Relaxed structures: Pca21 ZrO2(110) on Fm-3m PbSe(110)

2 cells of ZrO2(110) on 3 of PbSe(110), with [1-10] along [1-1-2]; the film is strained by +4.7% and +2.9% in the plane and −2.2% along its normal. The learned potential PET-MAD placed the film on the substrate, for up to three pairs of terminations. DFT then relaxed up to 6 Å on each side of the interface, with the rest of the substrate held and the rest of the film rigid, and the same atoms of each slab alone.

The strained slab of Pca21 ZrO2(110) alone (80 O and 40 Zr atoms), relaxed in r2SCAN+rVV10:
120
Lattice="4.3452 6.145 0 -8.6904 6.145 0 0 0 30.24" pbc="T T F"
O -2.093 2.24 6.921
O 2.838 4.227 6.926
O -6.439 5.312 6.921
O -1.507 7.3 6.926
O 0.908 5.807 7.188
O -3.437 8.88 7.188
O 0.559 1.535 7.439
Zr 0.951 3.623 7.392
O -3.786 4.608 7.44
Zr 2.823 6.548 7.409
Zr -3.394 6.696 7.393
Zr -1.523 9.62 7.41
O -0.819 4.347 8.226
O -5.164 7.419 8.226
Zr -2.559 3.308 8.598
Zr -6.904 6.38 8.597
Zr -0.325 6.529 8.638
Zr -4.671 9.602 8.638
O -0.363 8.682 8.914
O -4.708 11.754 8.914
O 1.846 3.437 9.124
O -2.498 6.51 9.124
O 1.894 7.254 9.122
O -2.452 10.327 9.122
O -3.459 4.291 10.422
O -7.804 7.364 10.422
O 0.037 5.593 10.454
O -4.309 8.665 10.454
O -1.15 2.906 10.665
O -5.495 5.978 10.665
Zr 3.184 6.723 10.76
Zr -1.161 9.795 10.76
Zr 0.835 3.562 10.909
Zr -3.51 6.635 10.909
O 2.725 4.788 11.291
O -1.62 7.861 11.291
O 1.432 7.576 11.81
O -2.913 10.649 11.81
Zr -2.376 3.562 12.257
Zr -6.721 6.635 12.257
Zr -0.244 6.526 12.375
Zr -4.589 9.598 12.375
O -2.46 5.719 12.474
O -6.805 8.791 12.474
O -0.215 0.607 12.631
O -4.56 3.679 12.631
O -0.176 4.348 12.655
O -4.521 7.421 12.655
O -2.029 2.651 14.042
O -6.374 5.724 14.042
O -1.194 7.508 14.018
O -5.54 10.581 14.018
O 1.098 6.133 14.2
O -3.248 9.205 14.2
Zr 1.07 3.777 14.299
Zr -3.275 6.849 14.299
Zr 3.155 6.777 14.414
Zr -1.191 9.85 14.414
O 0.638 1.848 14.863
O -3.707 4.92 14.863
O -0.653 4.627 15.382
O -4.998 7.699 15.382
Zr -0.116 6.758 15.829
Zr -4.461 9.831 15.829
Zr -2.329 3.577 15.947
Zr -6.674 6.649 15.947
O -0.2 8.915 16.046
O -4.545 11.987 16.046
O 2.045 3.803 16.204
O -2.3 6.875 16.204
O 2.084 7.544 16.228
O -2.261 10.617 16.228
O -3.28 4.559 17.59
O 0.231 5.847 17.614
O -7.625 7.632 17.59
O -4.114 8.919 17.614
O -0.988 3.183 17.772
O -5.333 6.256 17.772
Zr -1.015 0.828 17.871
Zr -5.361 3.9 17.871
Zr 1.069 3.828 17.987
Zr -3.276 6.9 17.987
O 2.898 5.044 18.435
O -1.447 8.116 18.435
O 1.616 7.823 18.951
O -2.729 10.896 18.951
Zr -2.201 3.872 19.333
Zr -6.546 6.945 19.333
Zr -0.057 6.746 19.48
Zr -4.402 9.819 19.48
O -2.248 5.964 19.578
O -6.593 9.036 19.578
O -0.036 0.869 19.794
O -4.381 3.941 19.794
O 0.019 4.604 19.826
O -4.326 7.677 19.826
O -1.745 2.945 21.118
O -6.09 6.017 21.118
O -0.977 7.78 21.13
O -5.322 10.853 21.13
O 1.268 6.364 21.331
O -3.077 9.436 21.331
Zr -1.035 0.892 21.607
Zr -5.38 3.965 21.607
Zr 1.255 4.082 21.655
Zr -3.09 7.155 21.655
O 0.858 2.102 22.016
O -3.487 5.174 22.016
Zr -2.216 3.723 22.845
O -0.388 4.811 22.818
Zr -6.562 6.796 22.845
Zr -0.003 7.139 22.838
O -4.733 7.883 22.818
Zr -4.349 10.212 22.838
O -4.28 3.049 23.057
O -8.626 6.122 23.057
O -2.159 1.75 23.331
O 2.416 4.013 23.338
O -6.504 4.822 23.331
O -1.929 7.085 23.338

The interface (80 O, 33 Pb, 33 Se and 40 Zr atoms), relaxed in r2SCAN+rVV10:
186
Lattice="4.3452 6.145 0 -8.6904 6.145 0 0 0 56" pbc="T T F"
Pb 0.002 0.197 7.54
Se -0.003 2.987 7.503
Pb -4.344 6.342 7.54
Pb 0.002 6.342 7.54
Se -4.348 9.132 7.503
Se -0.003 9.132 7.503
Pb -2.175 3.083 9.446
Pb 2.17 3.083 9.446
Pb -2.175 9.228 9.446
Se -6.516 6.138 9.47
Se -2.171 6.138 9.47
Se 2.174 6.138 9.47
Pb 0.001 0.026 11.854
Se 0.002 3.039 11.855
Pb -4.344 6.171 11.854
Pb 0.001 6.171 11.854
Se -4.343 9.184 11.855
Se 0.002 9.185 11.855
Pb -2.173 3.072 13.936
Pb 2.173 3.073 13.936
Se -6.518 6.145 13.936
Se -2.173 6.145 13.936
Se 2.173 6.145 13.936
Pb -2.173 9.217 13.936
Pb 0 0 16.109
Se -4.345 3.072 16.109
Se 0 3.072 16.109
Pb -4.345 6.145 16.109
Pb 0 6.145 16.109
Se -4.345 9.217 16.109
Pb -2.173 3.072 18.281
Pb 2.173 3.073 18.281
Se -6.518 6.145 18.281
Se -2.173 6.145 18.281
Se 2.173 6.145 18.281
Pb -2.173 9.217 18.281
Pb 0 0 20.454
Se -4.345 3.072 20.454
Se 0 3.072 20.454
Pb -4.345 6.145 20.454
Pb 0 6.145 20.454
Se -4.345 9.217 20.454
Pb -2.173 3.072 22.626
Pb 2.173 3.073 22.626
Se -6.518 6.145 22.626
Se -2.173 6.145 22.626
Se 2.173 6.145 22.626
Pb -2.173 9.217 22.626
Se 0.022 3.033 24.696
Pb -8.647 6.16 24.705
Pb -4.312 6.166 24.752
Pb -0.032 6.162 24.767
Se -4.267 9.188 24.784
Se -0.09 9.204 24.797
Pb 2.142 3.042 27.048
Pb -2.127 3.127 27.028
Se -6.473 6.093 26.97
Se 2.066 6.117 27.007
Se -2.083 6.158 27.053
Pb -2.151 9.195 27.057
Pb 0.112 0.208 28.886
Se 0.011 3.022 28.94
Pb 0.054 6.12 28.946
Se -4.177 2.978 29.1
Se -4.536 9.1 29.255
Pb -4.498 6.167 29.424
O -6.544 6.326 30.454
O -1.852 4.391 31.178
Zr -3.089 2.879 31.698
O 3.561 5.242 31.82
O 1.73 7.104 31.753
Zr -5.341 9.396 31.845
O 1.409 2.964 31.924
O -3.438 6.403 31.896
Zr -7.462 5.674 32.003
Zr -1.439 6.2 32.006
O -0.755 8.181 31.951
O -3.016 9.817 32.076
O 0.321 0.866 33.341
O -4.002 3.958 33.281
O -0.377 5.152 33.36
Zr 2.582 6.403 33.438
O -4.92 8.156 33.378
Zr -1.661 9.27 33.502
O -1.678 2.577 33.557
Zr 0.426 3.146 33.648
O -6.095 5.53 33.597
Zr -4.101 6.194 33.783
O 2.303 4.325 34.012
O -2.066 7.205 33.97
O 0.919 7.138 34.661
O -3.483 10.199 34.714
Zr -2.902 3.123 35.16
Zr -7.365 6.214 35.227
Zr -0.708 6.034 35.295
Zr -5.109 9.167 35.263
O 1.373 2.221 35.356
O -2.974 5.255 35.385
O 3.596 6.296 35.514
O -0.748 9.301 35.478
O -0.641 3.932 35.562
O -5.002 6.992 35.574
O -2.516 2.207 36.924
O 2.663 3.992 36.901
O -6.861 5.28 36.924
O -1.682 7.064 36.901
O 0.61 5.689 37.082
O -3.735 8.761 37.082
Zr 0.583 3.333 37.182
Zr -3.763 6.406 37.182
Zr 2.667 6.333 37.297
Zr -1.678 9.406 37.297
O 0.151 1.404 37.745
O -4.194 4.476 37.745
O -1.14 4.183 38.265
O -5.486 7.256 38.265
Zr -0.603 6.314 38.712
Zr -4.949 9.387 38.712
Zr -2.817 3.133 38.83
Zr -7.162 6.205 38.83
O 3.658 5.399 38.929
O -0.687 8.471 38.929
O 1.558 3.359 39.086
O -2.787 6.431 39.086
O 1.597 7.1 39.11
O -2.749 10.173 39.11
O 0.578 1.043 40.473
O -3.767 4.115 40.473
O -0.256 5.403 40.497
O -4.601 8.476 40.497
O -1.475 2.74 40.654
O -5.82 5.812 40.654
Zr 2.842 6.529 40.754
Zr -1.503 9.602 40.754
Zr 0.582 3.384 40.869
Zr -3.763 6.457 40.869
O 2.411 4.6 41.317
O -1.934 7.672 41.317
O 1.119 7.379 41.837
O -3.226 10.452 41.837
Zr -2.689 3.365 42.284
Zr -7.034 6.438 42.284
Zr -0.557 6.329 42.402
Zr -4.902 9.401 42.402
O 1.573 2.449 42.501
O -2.772 5.522 42.501
O -0.527 0.41 42.658
O -4.873 3.482 42.658
O -0.489 4.151 42.682
O -4.834 7.224 42.682
O 2.782 4.203 44.003
O -1.563 7.276 44.003
O -2.257 2.518 44.087
O -6.602 5.59 44.087
O 0.758 5.99 44.202
O -3.587 9.062 44.202
Zr 0.747 3.562 44.316
Zr -3.598 6.635 44.316
Zr 2.776 6.704 44.366
Zr -1.569 9.776 44.366
O 0.384 1.675 44.947
O -3.961 4.748 44.947
O -0.821 4.425 45.641
O -5.166 7.497 45.641
Zr -0.495 6.696 45.813
Zr -4.84 9.768 45.813
O 3.733 5.72 45.97
O -0.612 8.793 45.97
Zr -2.616 3.393 46.194
O 1.708 3.711 46.205
Zr -6.962 6.465 46.194
O -2.637 6.784 46.205
O 1.679 7.41 46.27
O -2.666 10.483 46.27
Zr 0.458 4.25 47.655
O -0.393 5.986 47.653
Zr 3.108 6.812 47.695
Zr -3.887 7.322 47.655
O -4.738 9.059 47.653
Zr -1.238 9.884 47.695
O -1.074 2.818 47.776
O -3.6 3.844 47.845
O -5.419 5.891 47.776
O -7.945 6.917 47.845
O 2.078 5.331 48.493
O -2.268 8.403 48.493

The strained slab of Pca21 ZrO2(110) alone (80 O and 40 Zr atoms), relaxed in r2SCAN+rVV10:
120
Lattice="4.3452 6.145 0 -8.6904 6.145 0 0 0 30.72" pbc="T T F"
O -1.923 4.223 6.668
O -6.268 7.296 6.669
O 1.922 6.996 7.332
O -2.423 10.069 7.332
O -0.61 8.03 7.38
O -4.955 11.103 7.38
Zr -2.984 2.757 7.452
O 0.987 3.261 7.507
Zr -7.329 5.83 7.452
Zr -1.436 6.108 7.484
O -3.358 6.333 7.507
Zr -5.781 9.181 7.484
O 0.33 0.829 8.885
O -4.016 3.901 8.885
O -0.519 5.11 8.95
Zr 2.676 6.218 8.972
O -4.864 8.182 8.95
Zr -1.669 9.29 8.973
O -1.743 2.539 9.184
O -6.088 5.612 9.184
Zr 0.273 3.123 9.334
Zr -4.072 6.195 9.334
O 2.311 4.179 9.514
O -2.035 7.252 9.514
O 0.961 7.034 10.201
O -3.384 10.107 10.201
Zr -2.976 3.122 10.786
Zr -0.701 6.072 10.834
Zr -7.321 6.195 10.786
Zr -5.046 9.144 10.834
O 1.359 2.178 10.953
O -2.987 5.25 10.953
O 3.629 6.176 11.069
O -0.716 9.248 11.069
O -0.634 3.935 11.153
O -4.979 7.008 11.153
O -2.501 2.176 12.494
O 2.679 3.961 12.47
O -6.846 5.249 12.494
O -1.667 7.033 12.47
O 0.625 5.657 12.652
O -3.72 8.73 12.652
Zr 0.598 3.302 12.752
Zr -3.747 6.374 12.752
Zr 2.683 6.302 12.867
Zr -1.663 9.375 12.867
O 0.166 1.373 13.315
O -4.179 4.445 13.315
O -1.125 4.152 13.835
O -5.47 7.224 13.835
Zr -0.588 6.283 14.282
Zr -4.933 9.356 14.282
Zr -2.801 3.102 14.4
Zr -7.146 6.174 14.4
O 3.674 5.367 14.499
O -0.672 8.44 14.499
O 1.573 3.328 14.656
O -2.772 6.4 14.656
O 1.612 7.069 14.68
O -2.733 10.142 14.68
O 0.593 1.012 16.043
O -3.752 4.084 16.043
O -0.241 5.372 16.067
O -4.586 8.444 16.067
O -1.46 2.708 16.224
O -5.805 5.781 16.224
Zr 2.858 6.498 16.324
Zr -1.488 9.57 16.324
Zr 0.597 3.353 16.439
Zr -3.748 6.426 16.439
O 2.426 4.569 16.887
O -1.919 7.641 16.887
O 1.135 7.348 17.407
O -3.211 10.42 17.407
Zr -2.673 3.334 17.854
Zr -7.019 6.407 17.854
Zr -0.541 6.298 17.972
Zr -4.887 9.37 17.972
O 1.588 2.418 18.071
O -2.757 5.491 18.071
O -0.512 0.379 18.228
O -4.857 3.451 18.228
O -0.473 4.12 18.252
O -4.819 7.193 18.252
O 2.798 4.172 19.573
O -1.547 7.244 19.573
O -2.241 2.486 19.657
O -6.587 5.559 19.657
O 0.774 5.959 19.772
O -3.572 9.031 19.772
Zr 0.762 3.531 19.886
Zr -3.583 6.604 19.886
Zr 2.791 6.672 19.936
Zr -1.554 9.745 19.936
O 0.4 1.644 20.517
O -3.946 4.717 20.517
O -0.806 4.394 21.211
O -5.151 7.466 21.211
Zr -0.479 6.665 21.383
Zr -4.825 9.737 21.383
O 3.749 5.689 21.54
O -0.597 8.761 21.54
Zr -2.601 3.362 21.764
O 1.724 3.68 21.774
Zr -6.946 6.434 21.764
O -2.622 6.753 21.774
O 1.694 7.379 21.84
O -2.651 10.452 21.84
Zr 0.473 4.218 23.225
O -0.378 5.955 23.223
Zr -3.872 7.291 23.225
O -4.723 9.028 23.223
O -1.059 2.787 23.346
O -5.404 5.86 23.346
Zr 3.123 6.781 23.265
Zr -1.222 9.853 23.265
O -3.584 3.813 23.414
O -7.93 6.885 23.414
O 2.093 5.299 24.063
O -2.252 8.372 24.063
